Relaxed surfaces of Bi5Ga2O12 (C2/m)

Miller indices refer to the conventional cell with roughly a = 12.6 Å, b = 6.1 Å, c = 7.2 Å, beta = 106.8°. A slab's termination, or an adsorbate's site, needn't be the most stable one. Unless it was free, the lattice is the bulk crystal's, which may come from another functional.

A (100) slab (10 Bi, 4 Ga and 24 O atoms), relaxed in RPBE:
38
Lattice="6.2165 0 0 0 7.2567 0 0 0 25.1594" pbc="T T F"
Bi 0 0.191 7.43
Bi 0 3.793 7.505
O 1.398 1.937 7.61
O 4.818 1.937 7.61
O 1.527 5.525 8.094
O 4.69 5.525 8.094
Ga 1.671 1.915 9.544
Ga 4.546 1.915 9.544
Bi 3.108 5.578 9.496
O 0 0.541 9.555
O 3.108 0.553 9.582
O 0 3.274 9.595
O 3.108 3.292 9.755
O 1.725 5.679 11.345
O 4.492 5.679 11.345
O 1.369 1.817 11.554
O 4.847 1.817 11.554
Bi 0 7.247 11.799
Bi 0 3.67 11.887
Bi 3.108 1.853 13.273
Bi 3.108 5.533 13.36
O 1.739 3.707 13.605
O 4.478 3.707 13.605
O 1.383 7.101 13.815
O 4.833 7.101 13.815
O 0 2.231 15.404
O 3.108 2.249 15.564
Ga 1.438 3.608 15.615
Ga 4.779 3.608 15.615
O 0 4.97 15.578
O 3.108 4.983 15.605
Bi 0 7.202 15.664
O 1.582 7.255 17.065
O 4.635 7.255 17.065
O 1.71 3.586 17.549
O 4.507 3.586 17.549
Bi 3.108 1.731 17.655
Bi 3.108 5.332 17.729

A (100) slab with N added as an adsorbate (10 Bi, 4 Ga, 1 N and 24 O atoms), relaxed in RPBE with the first 25 atoms held:
39
Lattice="6.2165 0 0 0 7.2567 0 0 0 25.1594" pbc="T T F"
Bi 0 0.191 6.18
Bi 0 3.793 6.255
O 1.398 1.937 6.36
O 4.818 1.937 6.36
O 1.527 5.525 6.844
O 4.69 5.525 6.844
Bi 3.108 5.578 8.246
O 0 0.541 8.305
O 3.108 0.553 8.332
Ga 1.671 1.915 8.294
Ga 4.546 1.915 8.294
O 0 3.274 8.345
O 3.108 3.292 8.505
O 1.725 5.679 10.095
O 4.492 5.679 10.095
O 1.369 1.817 10.304
O 4.847 1.817 10.304
Bi 0 7.247 10.549
Bi 0 3.67 10.637
Bi 3.108 1.853 12.023
Bi 3.108 5.533 12.11
O 1.739 3.707 12.355
O 4.478 3.707 12.355
O 1.383 7.101 12.565
O 4.833 7.101 12.565
O 0 2.29 14.109
Bi 0 0.085 14.265
Ga 1.517 3.503 14.312
Ga 4.699 3.503 14.312
O 3.108 2.21 14.58
O 3.108 4.863 14.61
O 0 4.834 14.74
N 0 4.517 16.274
O 1.155 3.717 16.378
O 5.061 3.717 16.378
O 1.729 7.2 16.376
O 4.488 7.2 16.376
Bi 3.108 1.499 16.67
Bi 3.108 5.506 16.675

A (100) slab with H added as an adsorbate (10 Bi, 4 Ga, 1 H and 24 O atoms), relaxed in RPBE with the first 25 atoms held:
39
Lattice="6.2165 0 0 0 7.2567 0 0 0 25.1594" pbc="T T F"
Bi 0 0.191 6.18
Bi 0 3.793 6.255
O 1.398 1.937 6.36
O 4.818 1.937 6.36
O 1.527 5.525 6.844
O 4.69 5.525 6.844
Bi 3.108 5.578 8.246
O 0 0.541 8.305
O 3.108 0.553 8.332
Ga 1.671 1.915 8.294
Ga 4.546 1.915 8.294
O 0 3.274 8.345
O 3.108 3.292 8.505
O 1.725 5.679 10.095
O 4.492 5.679 10.095
O 1.369 1.817 10.304
O 4.847 1.817 10.304
Bi 0 7.247 10.549
Bi 0 3.67 10.637
Bi 3.108 1.853 12.023
Bi 3.108 5.533 12.11
O 1.739 3.707 12.355
O 4.478 3.707 12.355
O 1.383 7.101 12.565
O 4.833 7.101 12.565
O 6.185 2.254 14.253
Ga 1.421 3.621 14.314
Bi 0.033 7.209 14.332
O 3.054 2.266 14.395
Ga 4.737 3.612 14.366
O 6.191 4.96 14.399
O 3.046 4.946 14.455
O 4.608 7.199 15.891
O 1.585 7.255 15.879
Bi 3.14 1.606 16.414
O 1.54 3.577 16.389
O 4.485 3.604 16.353
Bi 3.215 5.451 16.501
H 0.603 3.61 16.674

A (100) slab with OH added as an adsorbate (10 Bi, 4 Ga, 1 H and 25 O atoms), relaxed in RPBE with the first 25 atoms held:
40
Lattice="6.2165 0 0 0 7.2567 0 0 0 25.1594" pbc="T T F"
Bi 0 0.191 6.18
Bi 0 3.793 6.255
O 1.398 1.937 6.36
O 4.818 1.937 6.36
O 1.527 5.525 6.844
O 4.69 5.525 6.844
Bi 3.108 5.578 8.246
O 0 0.541 8.305
O 3.108 0.553 8.332
Ga 1.671 1.915 8.294
Ga 4.546 1.915 8.294
O 0 3.274 8.345
O 3.108 3.292 8.505
O 1.725 5.679 10.095
O 4.492 5.679 10.095
O 1.369 1.817 10.304
O 4.847 1.817 10.304
Bi 0 7.247 10.549
Bi 0 3.67 10.637
Bi 3.108 1.853 12.023
Bi 3.108 5.533 12.11
O 1.739 3.707 12.355
O 4.478 3.707 12.355
O 1.383 7.101 12.565
O 4.833 7.101 12.565
O 6.187 2.258 14.279
Ga 1.403 3.617 14.292
Bi 0.039 7.21 14.342
O 3.024 2.283 14.416
Ga 4.726 3.62 14.364
O 6.194 4.953 14.42
O 3.032 4.94 14.465
O 1.62 7.235 15.877
O 4.62 7.229 15.864
O 4.494 3.597 16.341
Bi 3.168 1.651 16.455
O 1.659 3.596 16.462
Bi 3.181 5.529 16.5
H 5.979 3.607 16.988
O 0.639 3.582 17.509

A (100) slab with OH added as an adsorbate (10 Bi, 4 Ga, 1 H and 25 O atoms), relaxed in RPBE with the first 25 atoms held:
40
Lattice="6.2165 0 0 0 7.2567 0 0 0 25.1594" pbc="T T F"
Bi 0 0.191 6.18
Bi 0 3.793 6.255
O 1.398 1.937 6.36
O 4.818 1.937 6.36
O 1.527 5.525 6.844
O 4.69 5.525 6.844
Bi 3.108 5.578 8.246
O 0 0.541 8.305
O 3.108 0.553 8.332
Ga 1.671 1.915 8.294
Ga 4.546 1.915 8.294
O 0 3.274 8.345
O 3.108 3.292 8.505
O 1.725 5.679 10.095
O 4.492 5.679 10.095
O 1.369 1.817 10.304
O 4.847 1.817 10.304
Bi 0 7.247 10.549
Bi 0 3.67 10.637
Bi 3.108 1.853 12.023
Bi 3.108 5.533 12.11
O 1.739 3.707 12.355
O 4.478 3.707 12.355
O 1.383 7.101 12.565
O 4.833 7.101 12.565
O 6.215 2.242 14.162
O 3.11 2.204 14.263
Ga 1.445 3.574 14.366
Ga 4.769 3.576 14.371
Bi 6.211 7.227 14.402
O 0.001 4.925 14.514
O 3.106 4.908 14.487
O 1.641 0.035 15.972
O 4.574 0.025 15.951
Bi 3.099 1.575 16.337
O 1.729 3.347 16.363
O 4.484 3.357 16.366
Bi 3.106 5.119 16.615
O 3.136 1.218 18.438
H 4.063 1.37 18.704

A (100) slab with O added as an adsorbate (10 Bi, 4 Ga and 25 O atoms), relaxed in RPBE with the first 25 atoms held:
39
Lattice="6.2165 0 0 0 7.2567 0 0 0 25.1594" pbc="T T F"
Bi 0 0.191 6.18
Bi 0 3.793 6.255
O 1.398 1.937 6.36
O 4.818 1.937 6.36
O 1.527 5.525 6.844
O 4.69 5.525 6.844
Bi 3.108 5.578 8.246
O 0 0.541 8.305
O 3.108 0.553 8.332
Ga 1.671 1.915 8.294
Ga 4.546 1.915 8.294
O 0 3.274 8.345
O 3.108 3.292 8.505
O 1.725 5.679 10.095
O 4.492 5.679 10.095
O 1.369 1.817 10.304
O 4.847 1.817 10.304
Bi 0 7.247 10.549
Bi 0 3.67 10.637
Bi 3.108 1.853 12.023
Bi 3.108 5.533 12.11
O 1.739 3.707 12.355
O 4.478 3.707 12.355
O 1.383 7.101 12.565
O 4.833 7.101 12.565
O 0.043 2.239 14.187
Ga 4.825 3.615 14.299
Bi 6.155 7.214 14.346
O 3.174 2.257 14.36
Ga 1.501 3.603 14.383
O 0.044 4.952 14.413
O 3.233 4.928 14.487
O 1.53 0.017 15.811
O 4.565 7.243 15.823
O 1.833 3.58 16.344
Bi 3.042 1.634 16.41
O 4.902 3.166 16.4
Bi 2.957 5.509 16.529
O 4.75 4.247 17.252

A (100) slab with O added as an adsorbate (10 Bi, 4 Ga and 25 O atoms), relaxed in RPBE with the first 25 atoms held:
39
Lattice="6.2165 0 0 0 7.2567 0 0 0 25.1594" pbc="T T F"
Bi 0 0.191 6.18
Bi 0 3.793 6.255
O 1.398 1.937 6.36
O 4.818 1.937 6.36
O 1.527 5.525 6.844
O 4.69 5.525 6.844
Bi 3.108 5.578 8.246
O 0 0.541 8.305
O 3.108 0.553 8.332
Ga 1.671 1.915 8.294
Ga 4.546 1.915 8.294
O 0 3.274 8.345
O 3.108 3.292 8.505
O 1.725 5.679 10.095
O 4.492 5.679 10.095
O 1.369 1.817 10.304
O 4.847 1.817 10.304
Bi 0 7.247 10.549
Bi 0 3.67 10.637
Bi 3.108 1.853 12.023
Bi 3.108 5.533 12.11
O 1.739 3.707 12.355
O 4.478 3.707 12.355
O 1.383 7.101 12.565
O 4.833 7.101 12.565
O 0 2.213 14.08
O 3.108 2.256 14.273
Bi 0 7.229 14.343
Ga 1.462 3.616 14.401
Ga 4.754 3.617 14.4
O 0 4.955 14.424
O 3.109 4.996 14.373
O 1.607 0.055 15.757
O 4.606 0.056 15.755
O 1.654 3.394 16.339
O 4.566 3.39 16.338
Bi 3.109 1.889 16.422
Bi 3.106 5.829 16.514
O 3.107 0.529 17.925

A (100) slab with O added as an adsorbate (10 Bi, 4 Ga and 25 O atoms), relaxed in RPBE with the first 25 atoms held:
39
Lattice="6.2165 0 0 0 7.2567 0 0 0 25.1594" pbc="T T F"
Bi 0 0.191 6.18
Bi 0 3.793 6.255
O 1.398 1.937 6.36
O 4.818 1.937 6.36
O 1.527 5.525 6.844
O 4.69 5.525 6.844
Bi 3.108 5.578 8.246
O 0 0.541 8.305
O 3.108 0.553 8.332
Ga 1.671 1.915 8.294
Ga 4.546 1.915 8.294
O 0 3.274 8.345
O 3.108 3.292 8.505
O 1.725 5.679 10.095
O 4.492 5.679 10.095
O 1.369 1.817 10.304
O 4.847 1.817 10.304
Bi 0 7.247 10.549
Bi 0 3.67 10.637
Bi 3.108 1.853 12.023
Bi 3.108 5.533 12.11
O 1.739 3.707 12.355
O 4.478 3.707 12.355
O 1.383 7.101 12.565
O 4.833 7.101 12.565
O 6.216 2.293 14.257
Ga 1.422 3.609 14.315
Ga 4.792 3.609 14.314
Bi 0 7.196 14.313
O 0 4.916 14.392
O 3.11 2.288 14.571
O 3.111 4.861 14.681
O 1.718 7.203 16.306
O 4.502 7.204 16.309
Bi 3.11 1.577 16.613
O 1.221 3.557 16.604
O 5.001 3.558 16.61
Bi 3.11 5.594 16.695
O 0.003 3.5 17.347

A (100) slab with Cl added as an adsorbate (10 Bi, 1 Cl, 4 Ga and 24 O atoms), relaxed in RPBE with the first 25 atoms held:
39
Lattice="6.2165 0 0 0 7.2567 0 0 0 25.1594" pbc="T T F"
Bi 0 0.191 6.18
Bi 0 3.793 6.255
O 1.398 1.937 6.36
O 4.818 1.937 6.36
O 1.527 5.525 6.844
O 4.69 5.525 6.844
Bi 3.108 5.578 8.246
O 0 0.541 8.305
O 3.108 0.553 8.332
Ga 1.671 1.915 8.294
Ga 4.546 1.915 8.294
O 0 3.274 8.345
O 3.108 3.292 8.505
O 1.725 5.679 10.095
O 4.492 5.679 10.095
O 1.369 1.817 10.304
O 4.847 1.817 10.304
Bi 0 7.247 10.549
Bi 0 3.67 10.637
Bi 3.108 1.853 12.023
Bi 3.108 5.533 12.11
O 1.739 3.707 12.355
O 4.478 3.707 12.355
O 1.383 7.101 12.565
O 4.833 7.101 12.565
O 0.001 2.241 14.157
O 3.107 2.206 14.263
Ga 1.45 3.577 14.363
Ga 4.769 3.577 14.364
Bi 0 7.23 14.399
O 0.001 4.928 14.508
O 3.11 4.912 14.48
O 1.647 0.032 15.932
O 4.573 0.035 15.934
Bi 3.108 1.581 16.338
O 1.73 3.357 16.355
O 4.487 3.36 16.357
Bi 3.109 5.116 16.618
Cl 3.103 1.187 18.833

A (100) slab with Cl added as an adsorbate (10 Bi, 1 Cl, 4 Ga and 24 O atoms), relaxed in RPBE with the first 25 atoms held:
39
Lattice="6.2165 0 0 0 7.2567 0 0 0 25.1594" pbc="T T F"
Bi 0 0.191 6.18
Bi 0 3.793 6.255
O 1.398 1.937 6.36
O 4.818 1.937 6.36
O 1.527 5.525 6.844
O 4.69 5.525 6.844
Bi 3.108 5.578 8.246
O 0 0.541 8.305
O 3.108 0.553 8.332
Ga 1.671 1.915 8.294
Ga 4.546 1.915 8.294
O 0 3.274 8.345
O 3.108 3.292 8.505
O 1.725 5.679 10.095
O 4.492 5.679 10.095
O 1.369 1.817 10.304
O 4.847 1.817 10.304
Bi 0 7.247 10.549
Bi 0 3.67 10.637
Bi 3.108 1.853 12.023
Bi 3.108 5.533 12.11
O 1.739 3.707 12.355
O 4.478 3.707 12.355
O 1.383 7.101 12.565
O 4.833 7.101 12.565
O 6.185 2.259 14.284
Ga 1.388 3.621 14.256
Bi 0.055 7.207 14.347
O 2.966 2.277 14.417
Ga 4.725 3.605 14.375
O 6.188 4.945 14.436
O 2.954 4.927 14.494
O 4.621 7.202 15.818
O 1.584 0.005 15.879
O 4.444 3.579 16.31
Bi 3.168 1.597 16.436
Bi 3.254 5.435 16.538
O 1.642 3.584 16.757
Cl 0.852 3.564 18.269

A (100) slab with Bi2 beyond the crystal's formula (22 Bi, 8 Ga and 48 O atoms), relaxed in r2SCAN:
78
Lattice="7.0654 0 0 0 12.1626 0 0 0 28.4662" pbc="T T F"
Bi 0.167 3.035 8.665
Bi 3.495 6.246 9.111
Bi 6.959 6.399 9.111
Bi 6.968 11.834 9.121
Bi 3.501 12.004 9.114
O 1.586 1.305 9.168
O 1.581 4.769 9.165
O 1.873 7.566 9.342
O 1.884 10.679 9.349
O 5.709 1.542 9.384
O 5.706 4.526 9.383
O 5.139 7.625 9.812
O 5.142 10.621 9.822
O 0.45 3.035 10.887
O 2.991 3.039 11.045
Ga 1.742 4.519 11.147
O 3.117 0.119 11.158
Ga 1.75 1.557 11.155
O 3.111 5.956 11.152
O 0.403 6.175 11.152
O 0.333 9.134 11.19
O 0.413 12.072 11.165
Bi 5.154 3.039 11.266
Ga 1.703 7.74 11.262
Bi 5.204 9.122 11.319
Ga 1.725 10.515 11.272
O 3.058 9.119 11.397
O 5.275 1.623 12.895
O 5.275 4.457 12.875
O 5.252 7.724 12.88
O 5.235 10.524 12.894
O 1.673 1.429 13.084
O 1.654 4.649 13.071
O 1.703 7.451 13.156
O 1.73 10.795 13.172
Bi 3.531 0.012 13.534
Bi 6.977 0.013 13.48
Bi 3.505 6.067 13.507
Bi 6.968 6.069 13.466
Bi 1.685 3.029 14.933
Bi 5.304 3.028 14.986
Bi 1.711 9.136 14.959
Bi 5.313 9.134 15
O 3.486 4.409 15.294
O 3.513 7.752 15.31
O 3.543 1.612 15.382
O 3.561 10.554 15.395
O 7.006 1.418 15.571
O 7.046 4.679 15.572
O 7.029 7.479 15.587
O 7.006 10.746 15.591
Bi 0.011 6.081 17.147
O 2.158 6.084 17.069
Bi 0.062 0.002 17.2
Ga 3.491 4.688 17.194
Ga 3.512 7.464 17.204
Ga 3.466 1.484 17.311
O 2.099 2.922 17.309
O 4.803 3.131 17.301
O 4.883 6.069 17.276
O 4.813 9.028 17.314
O 2.105 9.247 17.314
Ga 3.474 10.684 17.319
O 2.225 0.002 17.421
O 4.766 0.005 17.579
O 0.073 4.582 18.644
O 0.076 7.579 18.654
O 6.572 1.499 19.082
O 3.332 4.524 19.117
O 3.342 7.638 19.124
O 6.575 10.678 19.083
O 3.63 1.735 19.298
Bi 5.313 3.37 19.345
O 3.635 10.434 19.301
Bi 1.715 3.199 19.353
Bi 5.322 8.804 19.355
Bi 1.721 8.957 19.355
Bi 5.049 0.006 19.801

A (100) slab with Bi4O4 beyond the crystal's formula (24 Bi, 8 Ga and 52 O atoms), relaxed in r2SCAN:
84
Lattice="6.0813 0 0 0 14.1308 0 0 0 28.4662" pbc="T T F"
O 1.76 13.938 7.405
O 4.321 13.938 7.405
Bi 3.041 1.54 7.709
Bi 3.041 12.278 7.817
Bi 0 14.057 9.021
Bi 0 7.057 9.112
Bi 0 10.439 9.1
O 1.461 1.79 9.217
O 4.621 1.79 9.217
Bi 0 3.761 9.214
O 1.391 8.786 9.284
O 4.69 8.786 9.284
O 1.705 12.206 9.596
O 4.377 12.206 9.596
O 1.515 5.288 9.757
O 4.566 5.288 9.757
O 3.041 0.368 11.105
O 0 0.449 11.205
Ga 1.619 1.725 11.221
Ga 4.462 1.725 11.221
O 0 3.04 11.16
O 3.041 3.064 11.215
Bi 3.041 5.274 11.243
O 0 7.467 11.189
O 3.041 7.453 11.229
Ga 1.637 8.797 11.224
Ga 4.444 8.797 11.224
O 0 10.156 11.17
O 3.041 10.141 11.279
Bi 3.041 12.302 11.304
O 1.629 5.292 12.808
O 4.452 5.292 12.808
O 1.601 12.374 12.779
O 4.481 12.374 12.779
O 1.405 1.708 13.148
O 4.677 1.708 13.148
O 1.377 8.774 13.146
O 4.704 8.774 13.146
Bi 0 6.934 13.385
Bi 0 14.037 13.418
Bi 0 3.504 13.528
Bi 0 10.559 13.525
Bi 3.041 1.711 14.938
Bi 3.041 8.788 14.942
Bi 3.041 5.31 15.048
Bi 3.041 12.413 15.081
O 1.636 3.507 15.318
O 4.445 3.507 15.318
O 1.663 10.573 15.32
O 4.418 10.573 15.32
O 1.44 6.972 15.687
O 4.641 6.972 15.687
O 1.411 14.055 15.658
O 4.67 14.055 15.658
Ga 1.422 3.491 17.245
Ga 4.66 3.491 17.245
Bi 0 7.044 17.162
O 0 9.205 17.187
Ga 1.404 10.55 17.242
Ga 4.678 10.55 17.242
O 0 11.893 17.238
Bi 0 14.072 17.223
O 0 2.152 17.251
O 3.041 2.176 17.306
O 3.041 4.767 17.262
O 3.041 9.19 17.296
O 3.041 11.879 17.277
O 0 4.848 17.361
O 1.525 14.058 18.71
O 4.556 14.058 18.71
O 1.336 7.14 18.871
O 4.745 7.14 18.871
O 1.58 3.426 19.249
O 4.501 3.426 19.249
O 1.65 10.56 19.182
O 4.432 10.56 19.182
Bi 3.041 1.455 19.252
Bi 3.041 5.289 19.445
Bi 3.041 8.907 19.366
Bi 3.041 12.289 19.354
Bi 0 7.068 20.65
Bi 0 3.676 20.758
O 1.281 5.409 21.061
O 4.8 5.409 21.061

A (100) slab with Bi4O6 beyond the crystal's formula (24 Bi, 8 Ga and 54 O atoms), relaxed in r2SCAN:
86
Lattice="6.0813 0 0 0 14.1308 0 0 0 29.2475" pbc="T T F"
O 1.419 7.015 7.54
O 0.241 4.366 7.871
Bi 2.424 5.206 7.893
O 3.918 6.855 8.074
Bi 2.849 8.657 8.062
Bi 5.79 6.997 9.298
Bi 0.029 0.095 9.505
O 4.587 8.964 9.544
O 1.407 8.904 9.59
Bi 6.031 10.872 9.57
O 1.359 1.911 9.698
O 4.706 1.926 9.691
Bi 6.046 3.551 9.684
O 1.712 5.095 9.971
O 4.572 5.06 10.104
O 4.552 12.439 10.109
O 1.481 12.462 10.12
O 3.053 7.461 11.431
Ga 1.588 8.805 11.543
O 6.055 10.159 11.526
O 3.029 0.459 11.563
O 6.06 0.483 11.571
O 6.034 7.55 11.556
Ga 4.45 8.861 11.575
O 3.011 10.173 11.556
Bi 3.027 12.383 11.602
Ga 1.639 1.804 11.655
Ga 4.439 1.77 11.652
O 0.047 3.143 11.709
Bi 3.081 5.276 11.676
O 3.056 3.122 11.772
O 1.608 5.385 13.134
O 4.476 5.362 13.207
O 1.617 12.402 13.158
O 4.453 12.399 13.157
O 1.411 8.815 13.486
O 4.657 8.827 13.512
O 1.37 1.705 13.57
O 4.712 1.717 13.565
Bi 0.001 6.993 13.725
Bi 6.075 13.968 13.774
Bi 0 10.564 13.909
Bi 0.002 3.516 13.993
Bi 3.038 1.7 15.254
Bi 3.041 8.783 15.338
Bi 3.047 5.379 15.474
Bi 3.04 12.353 15.522
O 1.67 3.51 15.677
O 4.41 3.499 15.683
O 4.465 10.519 15.735
O 1.63 10.531 15.761
O 4.646 13.984 16.04
O 1.424 6.944 16.089
O 4.669 6.948 16.091
O 1.432 13.961 16.114
O 2.994 2.073 17.538
O 6.066 2.093 17.475
Ga 1.402 3.412 17.593
Ga 4.683 3.445 17.595
Bi 0.014 6.964 17.645
Bi 6.041 14.071 17.571
O 3.062 4.733 17.677
O 0.012 4.757 17.685
O 0.029 9.173 17.692
O 3.067 9.188 17.722
Ga 1.453 10.542 17.704
Ga 4.672 10.485 17.672
O 3.088 11.796 17.691
O 6.069 11.885 17.817
O 4.55 0.156 19.143
O 1.56 6.885 19.128
O 4.569 6.908 19.139
O 1.329 0.121 19.276
O 1.682 3.305 19.55
Bi 3.076 1.664 19.564
O 4.416 3.29 19.557
Bi 3.011 5.121 19.742
Bi 3.091 8.474 19.678
O 1.633 10.442 19.658
O 4.535 10.382 19.703
Bi 3.332 12.349 19.95
Bi 0.191 10.69 21.185
O 5.204 12.492 21.173
Bi 0.617 0.009 21.354
O 2.8 0.85 21.376
O 1.622 12.332 21.707

A (100) slab with Bi6O8 beyond the crystal's formula (26 Bi, 8 Ga and 56 O atoms), relaxed in r2SCAN:
90
Lattice="6.0813 0 0 0 14.1308 0 0 0 29.2475" pbc="T T F"
O 1.671 3.297 7.732
O 4.41 3.297 7.732
O 1.674 7.143 7.719
O 4.407 7.143 7.719
Bi 3.041 5.225 8.019
Bi 3.041 8.723 8.043
Bi 3.041 1.724 8.074
Bi 0 3.401 9.306
Bi 0 7.049 9.291
Bi 0 10.693 9.601
Bi 0 13.892 9.631
O 1.452 1.54 9.699
O 4.629 1.54 9.699
O 1.459 8.931 9.668
O 4.622 8.931 9.668
O 1.696 5.223 9.901
O 4.385 5.223 9.901
O 1.532 12.298 10.224
O 4.55 12.298 10.224
O 3.041 7.436 11.526
O 0 0.344 11.639
O 0 2.962 11.594
O 3.041 3.033 11.576
Bi 3.041 5.235 11.571
O 0 7.497 11.568
Ga 1.614 8.77 11.635
Ga 4.467 8.77 11.635
O 0 10.107 11.598
O 3.041 0.355 11.698
Ga 1.616 1.698 11.662
Ga 4.465 1.698 11.662
O 3.041 10.123 11.724
Bi 3.041 12.31 11.721
O 1.626 5.249 13.109
O 4.455 5.249 13.109
O 1.636 12.349 13.303
O 4.445 12.349 13.303
O 1.382 1.687 13.591
O 4.699 1.687 13.591
O 1.387 8.725 13.562
O 4.694 8.725 13.562
Bi 0 3.499 13.822
Bi 0 6.959 13.781
Bi 0 10.576 13.925
Bi 0 14.032 13.915
Bi 3.041 5.315 15.332
Bi 3.041 8.77 15.323
Bi 3.041 1.717 15.426
Bi 3.041 12.387 15.467
O 1.659 3.528 15.657
O 4.423 3.528 15.657
O 1.653 10.622 15.686
O 4.428 10.622 15.686
O 1.404 6.998 15.945
O 4.677 6.998 15.945
O 1.415 14.098 16.139
O 4.667 14.098 16.139
O 0 4.861 17.549
Bi 0 7.037 17.527
O 0 9.224 17.524
Ga 1.424 3.517 17.586
Ga 4.657 3.517 17.586
O 3.041 4.871 17.608
O 3.041 9.239 17.649
Ga 1.427 10.577 17.613
Ga 4.655 10.577 17.613
O 0 2.182 17.672
O 3.041 2.254 17.654
O 3.041 11.849 17.679
O 0 11.91 17.721
Bi 0 14.112 17.677
O 1.509 7.048 19.023
O 4.572 7.048 19.023
O 1.345 14.124 19.346
O 4.737 14.124 19.346
O 1.589 3.675 19.548
O 4.493 3.675 19.548
Bi 3.041 5.454 19.617
Bi 3.041 8.653 19.646
O 1.582 10.416 19.58
O 4.5 10.416 19.58
Bi 3.041 1.815 19.942
Bi 3.041 12.297 19.957
Bi 0 3.492 21.173
Bi 0 10.624 21.205
Bi 0 14.122 21.229
O 1.37 1.919 21.516
O 4.712 1.919 21.516
O 1.366 12.203 21.528
O 4.715 12.203 21.528

A (100) slab with Bi4O6 beyond the crystal's formula (24 Bi, 8 Ga and 54 O atoms), relaxed in r2SCAN:
86
Lattice="7.0654 0 0 0 12.1626 0 0 0 32.3676" pbc="T T F"
O 5.579 0.017 9.009
O 1.571 1.391 9.285
O 1.561 10.762 9.279
Bi 3.444 0.003 9.607
Bi 0.241 0 9.948
Bi 1.888 3.204 10.992
Bi 1.875 8.971 10.988
O 3.601 1.595 11.141
Bi 5.466 3.246 11.093
Bi 5.459 8.913 11.091
O 3.584 10.57 11.146
O 3.698 4.458 11.243
O 3.683 7.709 11.24
O 0.053 1.37 11.611
O 0.05 10.794 11.609
O 0.005 7.581 11.748
O 0.015 4.578 11.754
O 2.241 0.003 13.117
O 4.935 0.007 13.145
Ga 3.593 1.435 13.147
O 2.287 3.01 13.086
O 4.944 2.996 13.12
O 2.243 6.08 13.122
O 2.274 9.159 13.098
O 4.929 9.165 13.111
Ga 3.609 10.742 13.14
Ga 3.593 4.67 13.184
Bi 0.056 6.078 13.231
Ga 3.608 7.479 13.175
Bi 0.047 0.006 13.3
O 4.943 6.076 13.26
O 0.052 1.419 14.793
O 0.096 4.709 14.835
O 0.124 7.477 14.806
O 0.066 10.72 14.759
O 3.591 1.644 15.09
O 3.564 4.412 15.092
O 3.548 7.748 15.081
O 3.583 10.527 15.081
Bi 1.744 9.112 15.317
Bi 1.778 3.051 15.421
Bi 5.364 3.028 15.458
Bi 5.339 9.136 15.488
Bi 0.072 6.071 16.946
Bi 3.551 6.094 16.91
Bi 3.576 12.148 16.879
Bi 0.106 0.01 17.05
O 5.367 1.374 17.286
O 5.352 4.71 17.275
O 5.324 7.478 17.278
O 5.332 10.758 17.287
O 1.754 4.413 17.532
O 1.726 1.645 17.561
O 1.797 7.703 17.574
O 1.784 10.565 17.609
Bi 1.793 3.043 19.137
O 3.972 3.046 19.107
Bi 1.803 9.116 19.067
Ga 5.307 1.643 19.192
O 6.672 3.042 19.245
Ga 5.322 4.452 19.183
O 3.971 6.126 19.247
Ga 5.322 7.687 19.221
O 3.981 9.115 19.223
Ga 5.306 10.542 19.227
O 6.628 6.112 19.281
O 6.674 9.119 19.25
O 3.986 12.119 19.257
O 6.641 12.126 19.27
O 1.845 1.541 20.619
O 1.835 4.543 20.614
O 1.797 7.752 20.757
O 1.8 10.491 20.759
O 5.232 1.413 21.127
O 5.217 4.664 21.125
O 5.315 7.527 21.227
O 5.331 10.714 21.222
Bi 3.456 0.209 21.277
Bi 3.45 5.875 21.274
Bi 7.04 0.151 21.379
Bi 7.027 5.918 21.376
Bi 1.609 9.122 22.419
Bi 5.471 9.119 22.76
O 0.279 7.731 23.083
O 0.288 10.522 23.088
O 3.336 9.105 23.358

A (100) slab with Bi7O8 beyond the crystal's formula (22 Bi, 6 Ga and 44 O atoms), relaxed in r2SCAN:
72
Lattice="9.3221 0 0 1.3878 9.2182 0 0 0 26.4141" pbc="T T F"
O 1.42 1.434 6.891
O 4.167 2.962 7.013
Bi 1.458 9.162 7.245
Bi 5.448 4.532 7.264
Ga 2.739 2.218 7.851
O 4.374 5.633 8.629
O 8.173 0.87 8.654
O 6.588 3.728 8.835
O 2.426 8.204 8.806
O 1.897 3.434 9.022
O 3.536 0.986 9.051
O 6.906 8.183 9.23
O 9.215 5.486 9.256
Bi 6.07 1.013 9.465
Bi 2.115 5.643 9.503
Bi 8.676 3.497 9.587
Bi 4.704 8.085 9.586
Bi 8.071 6.943 10.923
Bi 0.092 0.033 10.981
Bi 5.446 4.647 10.996
Bi 2.703 2.317 11.075
O 7.126 0.004 11.209
O 5.021 2.452 11.24
O 1.091 7.11 11.231
O 3.09 4.599 11.267
O 7.755 4.386 11.495
O 3.851 9.055 11.541
O 0.382 2.481 11.698
O 5.684 7.018 11.674
O 5.047 0.332 13.141
Ga 7.005 0.092 13.211
O 7.116 2.04 13.243
Ga 5.163 2.277 13.189
Bi 8.74 3.511 13.207
O 5.069 4.348 13.157
Ga 2.996 4.746 13.225
O 1.042 4.983 13.171
Ga 1.154 6.931 13.203
O 8.441 7.27 13.21
Bi 4.773 8.12 13.207
O 10.428 8.971 13.204
O 3.09 2.674 13.258
O 3.112 6.69 13.273
O 2.475 0.005 14.74
O 7.777 4.542 14.716
O 0.404 2.636 14.919
O 5.696 7.186 14.873
O 5.069 2.424 15.147
O 3.137 4.57 15.174
O 10.355 7.018 15.205
O 8.455 9.131 15.183
Bi 5.456 4.705 15.339
Bi 2.713 2.376 15.418
Bi 8.067 6.99 15.433
Bi 0.088 0.08 15.491
Bi 8.805 3.525 16.827
Bi 4.843 8.156 16.828
Bi 6.044 1.38 16.911
Bi 2.089 6.01 16.949
O 8.266 1.536 17.158
O 2.641 8.058 17.184
O 6.262 3.588 17.392
O 4.623 6.036 17.363
O 1.571 3.294 17.579
O 7.12 8.037 17.609
O 3.785 1.389 17.786
O 9.308 6.153 17.76
Ga 5.42 4.805 18.564
Bi 2.71 2.491 19.15
Bi 8.089 7.078 19.169
O 3.992 4.06 19.401
O 6.739 5.588 19.524
